Relaxed crystal structures

Y2HgTe4 (Pm), relaxed in r2SCAN:
{"group": "Pm", "cell": {"a": 7.701, "b": 4.441, "c": 7.375, "beta": 88.72}, "sites": [["Y", "1a", 0, 0, 0], ["Y", "1b", 0.4633, 0.5, 0.0292], ["Te", "1a", 0.2995, 0, 0.2718], ["Te", "1b", 0.8118, 0.5, 0.2541], ["Te", "1a", 0.6514, 0, 0.8056], ["Te", "1b", 0.1577, 0.5, 0.7795], ["Hg", "1a", 0.6308, 0, 0.4368]]}

KHgTaTe4 (I222), relaxed in r2SCAN:
{"group": "I222", "cell": {"a": 9.345, "b": 9.065, "c": 6.524}, "sites": [["K", "2a", 0, 0, 0], ["Ta", "2b", 0.5, 0, 0], ["Hg", "2d", 0, 0.5, 0], ["Te", "8k", 0.3345, 0.1718, 0.2229]]}

BaHgSiTe4 (I222), relaxed in r2SCAN:
{"group": "I222", "cell": {"a": 8.806, "b": 8.288, "c": 7.017}, "sites": [["Ba", "2a", 0, 0, 0], ["Si", "2b", 0.5, 0, 0], ["Hg", "2d", 0, 0.5, 0], ["Te", "8k", 0.3345, 0.1734, 0.214]]}

SrHgSiTe4 (I222), relaxed in r2SCAN:
{"group": "I222", "cell": {"a": 8.504, "b": 8.104, "c": 6.981}, "sites": [["Sr", "2a", 0, 0, 0], ["Si", "2b", 0.5, 0, 0], ["Hg", "2d", 0, 0.5, 0], ["Te", "8k", 0.328, 0.1776, 0.2142]]}

LaHgAlTe4 (I222), relaxed in r2SCAN:
{"group": "I222", "cell": {"a": 8.21, "b": 7.869, "c": 7.029}, "sites": [["La", "2a", 0, 0, 0], ["Al", "2b", 0.5, 0, 0], ["Hg", "2d", 0, 0.5, 0], ["Te", "8k", 0.3193, 0.1905, 0.2244]]}

SrHgSiTe4 (C2), relaxed in r2SCAN:
{"group": "C2", "cell": {"a": 10.535, "b": 8.505, "c": 7.263, "beta": 131.83}, "sites": [["Sr", "2a", 0, 0, 0], ["Hg", "2b", 0, 0.6823, 0.5], ["Si", "2a", 0, 0.4853, 0], ["Te", "4c", 0.1786, 0.3242, 0.9624], ["Te", "4c", 0.1954, 0.6616, 0.3818]]}
